Relaxed structures: Pm-3n Mo3Si(100) on Fm-3m SrS(100)

4 cells of Mo3Si(100) on 5 of SrS(100), with [001] along [01-3]; the film is strained by −2.5% and −2.5% in the plane and +1.2% along its normal. The learned potential PET-MAD placed the film on the substrate, for up to three pairs of terminations. DFT then relaxed up to 6 Å on each side of the interface, with the rest of the substrate held and the rest of the film rigid, and the same atoms of each slab alone.

The interface (60 Mo, 30 S, 20 Si and 30 Sr atoms), relaxed in r2SCAN+rVV10:
140
Lattice="4.2603 8.5205 0 -8.5205 4.2603 0 0 0 43.2" pbc="T T F"
S -8.517 4.264 7.223
S -4.257 4.264 7.223
S 0.004 4.264 7.223
S -4.257 8.524 7.223
S 0.004 8.524 7.223
Sr -2.126 2.133 7.268
Sr -6.387 6.393 7.268
Sr -2.126 6.393 7.268
Sr 2.134 6.393 7.268
Sr -2.126 10.653 7.268
S -2.127 2.134 10.226
Sr -8.516 4.264 10.21
Sr -4.255 4.264 10.21
Sr 0.005 4.264 10.21
S -6.387 6.395 10.226
S -2.127 6.395 10.226
S 2.133 6.395 10.226
Sr -4.255 8.524 10.21
Sr 0.005 8.524 10.21
S -2.127 10.655 10.226
S 0 0 13.232
Sr -2.13 2.13 13.232
S -4.26 4.26 13.232
S 0 4.26 13.232
Sr -6.39 6.39 13.232
Sr -2.13 6.39 13.232
Sr 2.13 6.39 13.232
S -4.26 8.521 13.232
S 0 8.521 13.232
Sr -2.13 10.651 13.232
Sr 0 0 16.245
S -2.13 2.13 16.245
Sr -4.26 4.26 16.245
Sr 0 4.26 16.245
S -6.39 6.39 16.245
S -2.13 6.39 16.245
S 2.13 6.39 16.245
Sr -4.26 8.521 16.245
Sr 0 8.521 16.245
S -2.13 10.651 16.245
S -4.209 4.23 19.221
S -0.053 4.294 19.222
Sr -6.392 6.391 19.175
Sr -2.083 2.085 19.284
Sr -2.178 6.438 19.284
Sr 2.12 6.395 19.265
S -0.001 8.52 19.257
S -4.273 8.561 19.256
Sr -2.121 10.646 19.266
S -4.249 12.739 19.255
S -6.392 6.388 21.98
Sr -0.048 4.239 22.159
Sr -4.216 4.282 22.155
Sr 0.002 8.524 22.224
Sr -8.303 4.218 22.308
S 1.993 6.396 22.312
Sr -4.486 8.562 22.309
S -1.997 10.645 22.311
S -1.915 1.956 22.453
S -2.353 6.579 22.483
Mo 1.621 6.337 24.948
Si -6.394 6.371 24.959
Mo -1.627 10.665 24.951
Mo -0.612 2.148 25.07
Si -2.133 4.242 25.141
Mo -3.659 6.334 25.074
Mo -2.595 8.489 25.146
Mo 0.542 4.212 25.245
Mo -4.806 4.269 25.243
Si 0 8.502 25.212
Mo 2.598 8.508 25.158
Si -4.262 10.63 25.16
Mo -5.306 8.463 26.049
Mo -3.24 2.129 26.105
Mo -7.477 4.279 26.051
Mo -1.024 6.353 26.104
Si -1.071 1.048 27.468
Mo 1.066 2.632 27.496
Si -5.354 3.159 27.502
Mo -1.067 3.694 27.52
Mo -3.197 4.787 27.519
Si 1.091 5.322 27.502
Mo -5.328 5.849 27.496
Mo 3.188 6.904 27.491
Si -3.192 7.435 27.467
Mo 1.072 7.962 27.521
Mo -1.075 9.037 27.519
Mo -3.19 10.098 27.489
Mo -3.198 2.108 28.65
Mo -7.459 4.247 28.635
Mo -1.069 6.374 28.649
Mo -5.328 8.496 28.635
Mo -0.533 2.111 29.949
Mo -4.793 4.241 29.949
Si -2.132 4.241 29.949
Mo 0.53 4.24 29.948
Si -6.393 6.371 29.949
Mo -3.731 6.37 29.948
Mo 1.597 6.371 29.949
Mo -2.663 8.502 29.949
Si -0.002 8.501 29.949
Mo 2.66 8.5 29.948
Si -4.262 10.632 29.949
Mo -1.601 10.63 29.948
Mo -3.196 2.108 31.169
Mo -7.456 4.239 31.169
Mo -1.065 6.369 31.169
Mo -5.326 8.499 31.169
Si -1.064 1.048 32.398
Mo 1.061 2.646 32.403
Si -5.324 3.178 32.398
Mo -1.07 3.711 32.392
Mo -3.199 4.776 32.403
Si 1.066 5.308 32.398
Mo -5.331 5.841 32.392
Mo 3.192 6.906 32.403
Si -3.194 7.439 32.398
Mo 1.06 7.971 32.392
Mo -1.069 9.036 32.403
Mo -3.201 10.101 32.392
Mo -3.191 2.11 33.662
Mo -7.451 4.24 33.662
Mo -1.061 6.37 33.662
Mo -5.321 8.5 33.662
Mo -0.513 2.107 34.8
Mo -4.774 4.237 34.8
Mo 0.545 4.229 34.792
Mo -3.716 6.359 34.792
Mo 1.617 6.367 34.8
Mo -2.644 8.497 34.8
Mo 2.675 8.489 34.792
Mo -1.585 10.62 34.792
Si -2.119 4.237 34.966
Si -6.379 6.367 34.966
Si 0.011 8.497 34.966
Si -4.249 10.627 34.966
Mo -3.365 2.195 36.022
Mo -7.625 4.325 36.022
Mo -1.235 6.455 36.022
Mo -5.495 8.585 36.022

The strained slab of Pm-3n Mo3Si(100) alone (60 Mo and 20 Si atoms), relaxed in r2SCAN+rVV10:
80
Lattice="4.2603 8.5205 0 -8.5205 4.2603 0 0 0 24" pbc="T T F"
Si -2.138 4.243 6.485
Si -6.397 6.374 6.484
Si -0.007 8.503 6.484
Si -4.267 10.634 6.485
Mo -0.537 2.115 6.604
Mo -4.798 4.246 6.604
Mo 0.523 4.24 6.608
Mo -3.736 6.37 6.609
Mo 1.593 6.376 6.604
Mo -2.668 8.506 6.604
Mo 2.653 8.5 6.608
Mo -1.606 10.63 6.609
Mo -3.202 2.113 7.487
Mo -7.461 4.243 7.487
Mo -1.071 6.373 7.487
Mo -5.332 8.504 7.487
Si -1.071 1.048 8.939
Mo 1.062 2.644 8.943
Si -5.331 3.178 8.939
Mo -1.072 3.71 8.942
Mo -3.199 4.774 8.943
Si 1.059 5.308 8.939
Mo -5.332 5.84 8.942
Mo 3.192 6.904 8.943
Si -3.201 7.438 8.939
Mo 1.058 7.97 8.942
Mo -1.069 9.034 8.942
Mo -3.202 10.101 8.942
Mo -3.203 2.113 10.087
Mo -7.463 4.243 10.087
Mo -1.073 6.373 10.087
Mo -5.333 8.504 10.087
Mo -0.536 2.112 11.386
Mo -4.796 4.242 11.386
Si -2.135 4.242 11.386
Mo 0.527 4.241 11.386
Si -6.395 6.372 11.386
Mo -3.734 6.371 11.386
Mo 1.594 6.372 11.386
Mo -2.666 8.502 11.386
Si -0.005 8.502 11.386
Mo 2.657 8.501 11.386
Si -4.265 10.633 11.386
Mo -1.604 10.631 11.386
Mo -3.198 2.11 12.606
Mo -7.459 4.24 12.606
Mo -1.068 6.37 12.606
Mo -5.329 8.5 12.606
Si -1.067 1.049 13.835
Mo 1.058 2.647 13.84
Si -5.327 3.179 13.835
Mo -1.073 3.712 13.83
Mo -3.202 4.777 13.84
Si 1.064 5.309 13.835
Mo -5.334 5.842 13.83
Mo 3.189 6.907 13.84
Si -3.197 7.439 13.835
Mo 1.057 7.972 13.83
Mo -1.072 9.037 13.84
Mo -3.203 10.102 13.83
Mo -3.194 2.111 15.099
Mo -7.454 4.241 15.099
Mo -1.064 6.371 15.099
Mo -5.324 8.501 15.099
Mo -0.516 2.108 16.237
Mo -4.777 4.238 16.237
Mo 0.542 4.23 16.229
Mo -3.718 6.36 16.229
Mo 1.614 6.368 16.237
Mo -2.647 8.498 16.237
Mo 2.672 8.49 16.229
Mo -1.588 10.62 16.229
Si -2.122 4.238 16.403
Si -6.382 6.368 16.403
Si 0.009 8.498 16.403
Si -4.252 10.628 16.403
Mo -3.368 2.196 17.459
Mo -7.628 4.326 17.459
Mo -1.238 6.456 17.459
Mo -5.498 8.586 17.459

The interface (60 Mo, 30 S, 20 Si and 30 Sr atoms), relaxed in r2SCAN+rVV10:
140
Lattice="4.2603 8.5205 0 -8.5205 4.2603 0 0 0 43.2" pbc="T T F"
Sr -2.126 2.133 7.546
S -8.517 4.264 7.5
S -4.257 4.264 7.5
S 0.004 4.264 7.5
Sr -6.387 6.393 7.546
Sr -2.126 6.393 7.546
Sr 2.134 6.393 7.546
S -4.257 8.524 7.5
S 0.004 8.524 7.5
Sr -2.126 10.653 7.546
S -2.127 2.134 10.503
Sr -8.516 4.264 10.488
Sr -4.255 4.264 10.488
Sr 0.005 4.264 10.488
S -6.387 6.395 10.503
S -2.127 6.395 10.503
S 2.133 6.395 10.503
Sr -4.255 8.524 10.488
Sr 0.005 8.524 10.488
S -2.127 10.655 10.503
S 0 0 13.51
Sr -2.13 2.13 13.51
S -4.26 4.26 13.51
S 0 4.26 13.51
Sr -6.39 6.39 13.51
Sr -2.13 6.39 13.51
Sr 2.13 6.39 13.51
S -4.26 8.521 13.51
S 0 8.521 13.51
Sr -2.13 10.651 13.51
Sr 0 0 16.523
S -2.13 2.13 16.523
Sr -4.26 4.26 16.523
Sr 0 4.26 16.523
S -6.39 6.39 16.523
S -2.13 6.39 16.523
S 2.13 6.39 16.523
Sr -4.26 8.521 16.523
Sr 0 8.521 16.523
S -2.13 10.651 16.523
Sr -2.147 2.083 19.461
S -0.002 4.168 19.547
S -4.205 4.28 19.532
Sr 2.032 6.394 19.53
S -0.042 8.53 19.515
S -4.283 8.573 19.503
Sr -2.093 10.697 19.458
Sr -6.319 6.352 19.563
Sr -2.124 6.411 19.605
S -4.255 12.768 19.579
S -2.135 1.908 22.362
Sr -4.277 8.966 22.401
S -2.003 10.951 22.354
Sr 0.129 3.769 22.52
S 1.731 6.248 22.488
Sr -3.939 4.26 22.636
S -2.284 6.627 22.63
Sr 4.122 8.335 22.616
Sr -0.18 8.615 22.651
S -5.92 6.436 23.013
Mo 0.356 5.815 24.744
Mo -4 7.235 24.711
Mo -1.875 1.47 24.799
Mo -2.007 11.541 24.76
Mo -6.207 5.956 25.711
Si -4.056 2.264 25.821
Si -8.308 4.391 25.8
Si -6.147 8.641 25.823
Si -1.876 6.505 25.937
Mo 0.211 2.821 25.977
Mo -1.908 3.903 26.029
Mo -4.054 4.892 26.035
Mo 2.389 7.084 25.982
Mo 0.22 8.144 26.039
Mo -1.916 9.13 26.019
Mo -4.049 10.23 25.978
Mo -1.904 1.228 27.206
Mo -6.189 3.306 27.188
Mo 0.256 5.479 27.172
Mo -4.066 7.54 27.153
Mo -3.506 3.31 28.407
Si -0.825 3.328 28.417
Mo -7.767 5.445 28.374
Mo -2.443 5.449 28.422
Si -5.123 5.453 28.386
Mo -6.689 7.569 28.366
Mo -1.375 7.579 28.427
Si 1.292 7.579 28.421
Mo -5.637 9.706 28.389
Si -2.988 9.697 28.412
Mo -0.322 9.718 28.414
Mo -4.567 11.839 28.396
Mo -1.909 1.185 29.66
Mo -6.173 3.324 29.652
Mo 0.226 5.441 29.661
Mo -4.047 7.575 29.657
Si -4.041 2.251 30.882
Mo 0.221 2.783 30.882
Mo -1.912 3.85 30.882
Si -8.301 4.381 30.882
Mo -4.04 4.913 30.882
Mo -6.172 5.981 30.882
Si -1.91 6.511 30.882
Mo 2.351 7.043 30.882
Mo 0.218 8.111 30.882
Si -6.171 8.642 30.882
Mo -1.909 9.174 30.882
Mo -4.042 10.241 30.882
Mo -1.91 1.185 32.137
Mo -6.17 3.316 32.137
Mo 0.22 5.446 32.137
Mo -4.04 7.576 32.137
Mo -3.508 3.312 33.304
Si -0.845 3.316 33.305
Mo -7.768 5.443 33.304
Si -5.105 5.446 33.305
Mo -2.441 5.449 33.303
Mo -6.701 7.579 33.303
Mo -1.378 7.573 33.304
Si 1.286 7.577 33.305
Mo -5.638 9.703 33.304
Si -2.975 9.707 33.305
Mo -0.311 9.71 33.303
Mo -4.571 11.84 33.303
Mo -1.91 1.185 34.731
Mo -6.17 3.316 34.731
Mo 0.221 5.446 34.731
Mo -4.04 7.576 34.731
Mo 0.241 2.769 35.608
Mo -1.93 3.858 35.607
Mo -4.02 4.899 35.608
Mo -6.19 5.988 35.607
Mo 2.371 7.029 35.608
Mo 0.2 8.118 35.607
Mo -1.889 9.16 35.608
Mo -4.06 10.248 35.607
Si -4.04 2.25 35.723
Si -8.3 4.38 35.723
Si -1.91 6.51 35.723
Si -6.17 8.64 35.723

The strained slab of Pm-3n Mo3Si(100) alone (60 Mo and 20 Si atoms), relaxed in r2SCAN+rVV10:
80
Lattice="4.2603 8.5205 0 -8.5205 4.2603 0 0 0 24" pbc="T T F"
Mo -1.839 1.191 6.57
Mo -6.1 3.32 6.571
Mo 0.296 5.463 6.57
Mo -3.968 7.586 6.571
Si -3.968 2.258 7.53
Si -8.229 4.387 7.53
Si -1.839 6.518 7.53
Si -6.1 8.648 7.53
Mo 0.292 2.787 7.697
Mo -1.84 3.857 7.697
Mo -3.967 4.918 7.697
Mo -6.101 5.987 7.696
Mo 2.425 7.048 7.695
Mo 0.287 8.117 7.695
Mo -1.835 9.18 7.696
Mo -3.973 10.247 7.696
Mo -1.839 1.192 8.906
Mo -6.099 3.323 8.906
Mo 0.291 5.452 8.906
Mo -3.969 7.583 8.906
Mo -3.436 3.323 10.115
Si -0.774 3.323 10.124
Mo -7.697 5.453 10.115
Si -5.034 5.453 10.123
Mo -2.372 5.453 10.12
Mo -6.631 7.583 10.119
Mo -1.305 7.583 10.115
Si 1.357 7.583 10.121
Mo -5.567 9.714 10.115
Si -2.904 9.713 10.122
Mo -0.242 9.713 10.12
Mo -4.501 11.843 10.119
Mo -1.839 1.192 11.402
Mo -6.099 3.322 11.402
Mo 0.292 5.454 11.402
Mo -3.969 7.583 11.402
Si -3.969 2.257 12.606
Mo 0.292 2.789 12.606
Mo -1.84 3.857 12.606
Si -8.229 4.388 12.606
Mo -3.968 4.92 12.606
Mo -6.1 5.987 12.606
Si -1.839 6.518 12.606
Mo 2.423 7.05 12.606
Mo 0.29 8.117 12.606
Si -6.099 8.648 12.606
Mo -1.838 9.18 12.606
Mo -3.97 10.247 12.606
Mo -1.838 1.192 13.861
Mo -6.098 3.322 13.861
Mo 0.292 5.452 13.861
Mo -3.968 7.582 13.861
Mo -3.436 3.319 15.028
Si -0.773 3.323 15.03
Mo -7.697 5.449 15.028
Si -5.033 5.453 15.03
Mo -2.369 5.456 15.027
Mo -6.629 7.586 15.027
Mo -1.306 7.579 15.028
Si 1.357 7.583 15.03
Mo -5.566 9.709 15.028
Si -2.903 9.713 15.03
Mo -0.239 9.716 15.027
Mo -4.499 11.846 15.027
Mo -1.838 1.192 16.455
Mo -6.098 3.322 16.455
Mo 0.292 5.452 16.455
Mo -3.968 7.582 16.455
Mo 0.312 2.776 17.332
Mo -1.858 3.864 17.331
Mo -3.948 4.906 17.332
Mo -6.118 5.994 17.331
Mo 2.442 7.036 17.332
Mo 0.272 8.125 17.331
Mo -1.818 9.166 17.332
Mo -3.988 10.255 17.331
Si -3.968 2.256 17.447
Si -8.229 4.386 17.447
Si -1.838 6.517 17.447
Si -6.099 8.647 17.447
